Relaxed surfaces of Y2Si3O3N4 (P-421m)

Miller indices refer to the conventional cell with roughly a = 7.6 Å, c = 5.0 Å. A slab's termination, or an adsorbate's site, needn't be the most stable one. Unless it was free, the lattice is the bulk crystal's, which may come from another functional.

A (001) slab (24 N, 18 O, 18 Si and 12 Y atoms), relaxed in r2SCAN:
72
Lattice="7.5912 0 0 0 7.5912 0 0 0 29.9745" pbc="T T F"
Y 2.58 1.216 8.066
Y 5.011 6.376 8.066
O 4.737 0.942 8.72
O 2.854 6.649 8.72
N 0.727 1.205 9.124
N 2.591 3.069 9.124
N 5 4.523 9.124
N 6.864 6.386 9.124
O 0 3.796 9.211
Si 1.058 2.738 9.8
Si 6.533 4.854 9.8
Si 0 0 10.119
Si 3.796 3.796 10.119
Si 4.923 1.128 10.355
Si 2.668 6.463 10.355
O 3.796 0 10.969
N 6.339 0.63 11.109
N 4.425 2.543 11.109
N 3.166 5.048 11.109
N 1.252 6.962 11.109
O 0.999 2.796 11.453
O 6.592 4.795 11.453
Y 6.322 2.527 12.52
Y 1.269 5.065 12.52
Y 2.499 1.297 12.552
Y 5.093 6.294 12.552
O 4.796 1 13.613
O 2.795 6.591 13.613
N 0.591 1.271 13.975
N 2.525 3.204 13.975
N 5.067 4.387 13.975
N 7 6.32 13.975
O 0 3.796 14.111
Si 1.104 2.691 14.73
Si 6.487 4.9 14.73
Si 0 0 14.987
Si 3.796 3.796 14.987
Si 4.9 1.104 15.244
Si 2.691 6.487 15.244
O 3.796 0 15.864
N 6.32 0.591 16
N 4.387 2.525 16
N 3.204 5.067 16
N 1.271 7 16
O 1 2.795 16.361
O 6.591 4.796 16.361
Y 6.294 2.499 17.422
Y 1.297 5.093 17.422
Y 2.527 1.269 17.454
Y 5.065 6.322 17.454
O 4.795 0.999 18.521
O 2.796 6.592 18.521
N 0.63 1.252 18.866
N 2.543 3.166 18.866
N 5.048 4.425 18.866
N 6.962 6.339 18.866
O 0 3.796 19.005
Si 1.128 2.668 19.62
Si 6.463 4.923 19.62
Si 0 0 19.855
Si 3.796 3.796 19.855
Si 4.854 1.058 20.175
Si 2.738 6.533 20.175
O 3.796 0 20.763
N 6.386 0.727 20.851
N 4.523 2.591 20.851
N 3.069 5 20.851
N 1.205 6.864 20.851
O 0.942 2.854 21.254
O 6.649 4.737 21.254
Y 6.376 2.58 21.909
Y 1.216 5.011 21.909

A (001) slab (24 N, 18 O, 18 Si and 12 Y atoms), relaxed in r2SCAN with the first 31 atoms held:
72
Lattice="7.5912 0 0 0 7.5912 0 0 0 29.6603" pbc="T T F"
O 4.792 0.996 12.205
O 2.8 6.595 12.205
N 0.582 1.273 12.553
N 2.522 3.214 12.553
N 5.069 4.377 12.553
N 7.009 6.318 12.553
O 0 3.796 12.669
Si 1.1 2.696 13.299
Si 6.491 4.896 13.299
Si 0 0 13.569
Si 3.796 3.796 13.569
Si 4.896 1.1 13.838
Si 2.696 6.491 13.838
O 3.796 0 14.468
N 6.318 0.582 14.584
N 4.377 2.522 14.584
N 3.214 5.069 14.584
N 1.273 7.009 14.584
O 0.996 2.8 14.932
O 6.595 4.792 14.932
Y 2.503 1.292 16.037
Y 6.299 2.503 16.003
Y 1.292 5.088 16.003
Y 5.088 6.299 16.037
O 4.792 0.996 17.107
O 2.8 6.595 17.107
N 0.582 1.273 17.456
N 2.522 3.214 17.456
N 5.069 4.377 17.456
N 7.009 6.318 17.456
O 0 3.796 17.572
N 0.6 1.238 7.741
N 2.557 3.195 7.741
N 5.034 4.396 7.741
N 6.991 6.353 7.741
O 0 3.796 7.809
Si 1.084 2.712 8.27
Si 6.507 4.88 8.27
O 3.796 0 8.419
Si 0 0 8.641
Si 3.796 3.796 8.641
Si 4.875 1.08 8.97
Si 2.716 6.511 8.97
N 6.241 0.521 9.704
N 4.317 2.446 9.704
N 3.274 5.146 9.704
N 1.35 7.07 9.704
O 0.983 2.813 10.057
O 6.609 4.778 10.057
Y 6.358 2.563 11.012
Y 1.233 5.028 11.012
Y 2.423 1.373 11.105
Y 5.169 6.218 11.105
Si 1.108 2.688 18.232
Si 6.483 4.903 18.232
Si 0 0 18.441
Si 3.796 3.796 18.441
Si 4.9 1.104 18.716
Si 2.692 6.487 18.716
O 3.796 0 19.309
N 6.325 0.582 19.477
N 4.378 2.529 19.477
N 3.213 5.062 19.477
N 1.266 7.009 19.477
O 1.049 2.746 19.888
O 6.542 4.845 19.888
Y 6.191 2.396 20.888
Y 1.4 5.196 20.888
Y 2.676 1.12 21.027
Y 4.915 6.471 21.027
O 4.766 0.97 21.744
O 2.826 6.621 21.744

A (101) slab (24 N, 18 O, 18 Si and 12 Y atoms), relaxed in r2SCAN:
72
Lattice="7.5912 0 0 0 9.0368 0 0 0 28.9685" pbc="T T F"
O 6.55 8.759 7.576
Y 6.553 6.717 8.119
O 0.945 6.908 8.743
Si 6.472 0.763 8.804
N 7.163 2.257 9.053
N 4.578 7.19 9.21
N 4.833 0.932 9.405
Si 3.87 8.649 9.588
N 6.336 5.362 10.14
Si 1.026 7.743 10.098
O 7.299 8.847 10.086
Y 5.334 3.032 10.191
N 2.387 8.753 10.347
Si 4.867 6.146 10.513
O 3.76 4.926 10.551
Y 1.073 1.914 10.691
N 1.19 4.124 11.153
Si 7.584 5.324 11.379
N 0.665 6.921 11.556
Si 2.759 4.251 11.717
N 3.431 2.695 11.834
O 6.562 2.138 11.88
O 4.772 6.968 11.947
Y 6.389 8.663 12.234
Y 2.512 7.689 12.751
O 0.974 0.526 12.861
N 6.786 4.825 12.854
Si 6.461 3.194 13.134
O 2.893 5.221 13.076
N 4.37 0.461 13.288
Si 3.838 2.115 13.407
N 5.1 3.084 14.123
O 0.049 2.684 14.196
Y 5.078 5.518 14.206
Si 1.095 1.367 14.258
N 6.328 7.907 14.426
N 2.532 2.204 14.542
Si 4.891 8.744 14.71
Y 1.283 4.594 14.762
N 1.304 7.027 14.845
O 3.844 7.427 14.772
Si 0.043 7.997 15.562
N 0.574 0.613 15.681
Si 2.666 6.917 15.835
O 6.689 4.891 15.893
O 4.769 0.549 16.108
N 2.991 5.286 16.114
Y 6.307 2.423 16.217
Y 2.593 1.449 16.734
O 0.976 3.143 17.022
N 7.227 7.417 17.134
O 2.767 7.973 17.088
Si 6.555 5.861 17.251
N 4.461 3.19 17.412
Si 3.788 4.788 17.59
N 4.985 5.987 17.816
Y 4.869 8.198 18.277
O 7.556 5.186 18.417
Si 1.072 3.965 18.455
N 6.183 1.359 18.622
N 2.541 4.75 18.829
Y 1.539 7.079 18.777
O 3.503 1.264 18.883
Si 4.821 2.369 18.87
Si 0.074 1.462 19.381
N 1.037 0.142 19.563
N 0.782 2.922 19.759
N 3.367 7.854 19.915
Si 2.677 0.312 20.165
O 4.741 3.203 20.225
Y 2.758 3.394 20.85
O 2.754 1.353 21.392

A (102) slab (40 N, 30 O, 30 Si and 20 Y atoms), relaxed in r2SCAN:
120
Lattice="7.5912 0 0 0 15.9544 0 0 0 29.6366" pbc="T T F"
O 6.515 14.717 7.919
Y 6.531 12.576 7.983
O 0.979 12.632 8.527
N 4.518 12.659 9.121
Si 6.448 15.355 9.39
N 6.428 10.856 9.496
Y 1.23 7.201 9.569
O 3.837 10.068 9.855
Si 3.849 13.983 9.853
N 1.232 9.297 9.972
N 4.815 15.307 10.019
N 7.12 0.777 10.055
Si 4.898 11.274 10.056
Si 1.042 13.013 10.073
Y 6.465 4.735 10.336
O 6.675 7.053 10.261
O 7.291 14.074 10.357
N 3.081 7.529 10.61
Si 0.022 10.348 10.627
N 2.371 13.945 10.619
Si 2.771 9.213 10.716
O 0.953 5.277 10.884
N 4.619 5.221 11.346
N 0.728 11.818 11.255
Y 5.253 1.079 11.417
Y 1.045 15.893 11.544
Si 6.479 7.797 11.725
O 4.812 11.676 11.69
Si 3.821 6.661 11.901
N 6.947 9.41 11.947
N 6.291 3.264 11.97
O 3.715 2.822 12.229
O 2.818 9.766 12.286
Y 6.394 13.264 12.378
Si 4.821 4.006 12.505
Si 1.133 5.628 12.489
N 1.166 1.935 12.587
N 5.079 7.571 12.645
Y 2.516 12.214 12.625
O 0.043 6.944 12.68
O 6.555 15.779 12.762
N 3.381 0.35 12.864
N 2.581 6.271 13.037
Si 2.72 1.877 13.189
Si 7.551 2.985 13.168
O 0.97 13.977 13.261
Y 5.113 9.795 13.352
N 0.545 4.537 13.641
N 4.371 13.798 13.624
Y 1.243 8.69 13.74
O 4.774 4.439 14.081
Si 3.831 15.335 14.215
Si 6.464 0.498 14.264
N 6.334 11.987 14.295
N 6.788 2.136 14.458
N 1.292 11.016 14.479
O 3.852 11.417 14.5
Y 6.336 6.181 14.631
O 2.87 2.456 14.742
Si 4.892 12.701 14.8
Si 1.097 14.398 14.837
O 6.665 8.689 14.894
Y 2.541 4.964 15.006
O 0.056 15.683 15.137
N 5.087 0.129 15.158
N 2.992 9.009 15.178
N 2.539 15.113 15.342
Si 2.668 10.648 15.373
Si 0.035 11.765 15.421
O 0.978 6.706 15.556
Y 5.038 2.455 15.896
N 4.34 6.608 15.996
N 0.575 13.302 16.013
Y 1.317 1.35 16.285
Si 6.516 9.268 16.448
O 4.765 13.123 16.376
Si 3.755 8.16 16.468
N 6.377 4.875 16.599
N 7.177 10.796 16.772
O 2.759 11.32 16.875
N 1.284 3.574 16.992
O 3.839 4.202 16.956
N 4.961 9.211 17.05
Y 6.312 14.886 17.011
Si 4.928 5.517 17.147
Si 1.025 7.139 17.131
Y 2.598 13.836 17.259
O 6.614 1.38 17.351
O 7.511 8.323 17.408
N 3.151 1.735 17.689
Si 0.026 4.484 17.736
N 2.495 7.881 17.666
Si 2.684 3.348 17.912
O 1.017 15.424 17.946
Y 4.841 11.207 18.093
Y 1.457 10.066 18.219
N 0.823 5.924 18.29
N 4.524 15.282 18.381
O 4.749 5.868 18.752
Si 6.566 1.932 18.92
Si 3.817 0.798 19.009
N 6.876 3.616 19.026
N 6.167 13.155 19.017
Y 2.669 6.41 19.301
O 3.496 13.025 19.28
O 2.879 4.092 19.376
N 3.324 10.368 19.581
N 1.019 11.793 19.617
Si 4.838 14.087 19.563
Si 1.103 15.825 19.58
N 5.027 1.848 19.664
O 0.041 1.077 19.781
Si 0.054 13.117 19.783
N 2.633 0.289 20.14
Y 5.026 3.944 20.067
Si 2.653 11.745 20.246
N 0.722 14.441 20.516
O 4.774 14.468 21.11
O 2.719 12.383 21.718
Y 2.735 14.523 21.654

A (201) slab (32 N, 24 O, 24 Si and 16 Y atoms), relaxed in r2SCAN with the first 40 atoms held:
96
Lattice="7.5912 0 0 0 12.4007 0 0 0 27.549" pbc="T T F"
Si 6.491 6.316 11.569
O 3.796 10.919 11.723
Y 6.299 2.714 11.805
Y 5.088 8.888 11.785
N 0.582 0.812 11.889
N 1.273 10.471 12.112
O 0.996 3.742 12.227
O 4.792 0.918 12.321
Si 3.796 5.43 12.274
Si 0 11.631 12.274
N 5.069 6.589 12.436
Y 2.503 1.946 12.742
N 4.377 3.848 12.659
O 0 6.142 12.825
Y 1.292 8.173 12.763
Si 2.696 10.744 12.979
Si 1.1 4.97 13.308
N 2.522 5.877 13.356
N 3.214 9.283 13.647
O 6.595 8.838 13.653
N 7.009 11.654 13.902
O 2.8 12.099 13.896
N 6.318 2.66 14.193
Si 4.896 3.567 14.241
Si 6.491 10.193 14.57
O 3.796 2.395 14.724
Y 5.088 0.364 14.786
Y 6.299 6.591 14.807
N 0.582 4.689 14.89
N 1.273 1.947 15.113
O 0.996 7.619 15.228
Si 0 3.107 15.275
O 4.792 4.795 15.322
Si 3.796 9.307 15.275
N 5.069 10.466 15.437
Y 2.503 5.823 15.744
N 4.377 7.724 15.66
O 0 10.018 15.826
Y 1.292 12.05 15.764
Si 2.696 2.22 15.98
O 6.603 0.88 7.75
N 7.156 3.876 8.024
N 6.295 7.248 8.251
Si 6.52 2.352 8.374
O 3.649 7.177 8.487
Si 4.953 8.117 8.459
Y 5.437 5.03 8.732
Y 6.624 11.284 8.817
N 0.492 9.46 8.894
O 4.704 9.614 8.924
N 4.928 2.763 9.024
Si 0.026 7.864 9.258
N 1.164 6.565 9.366
O 1.075 12.155 9.385
Si 3.863 1.623 9.528
N 4.351 0.039 9.662
Y 1.096 4.304 9.696
Y 2.265 10.314 9.773
O 7.382 2.123 9.881
Si 2.717 6.838 9.892
N 2.406 2.097 10.196
Si 1.029 1.085 10.286
N 3.363 5.425 10.559
O 6.594 4.918 10.702
O 2.895 8.224 10.832
N 6.908 7.809 10.888
N 6.318 11.186 11.18
Si 4.885 12.073 11.218
Si 1.089 8.864 16.331
N 2.522 9.752 16.369
O 6.69 0.312 16.717
N 3.112 0.727 16.661
O 2.799 3.618 16.847
N 7.159 3.112 16.99
Si 4.824 7.452 17.263
N 6.201 6.44 17.353
Si 6.513 1.698 17.657
O 3.586 6.414 17.668
Y 6.061 10.624 17.776
Y 4.891 4.233 17.853
N 0.556 8.498 17.887
Si 0.068 6.914 18.021
N 4.96 1.972 18.183
O 4.871 8.783 18.164
Si 3.822 0.672 18.291
N 1.133 5.774 18.525
O 0.909 11.323 18.625
Y 2.829 9.653 18.732
N 4.288 11.478 18.655
Y 1.641 3.507 18.817
Si 1.157 0.419 19.09
O 7.445 1.36 19.062
Si 2.725 6.185 19.175
N 2.5 1.289 19.298
N 3.361 4.661 19.526
O 2.808 7.657 19.799
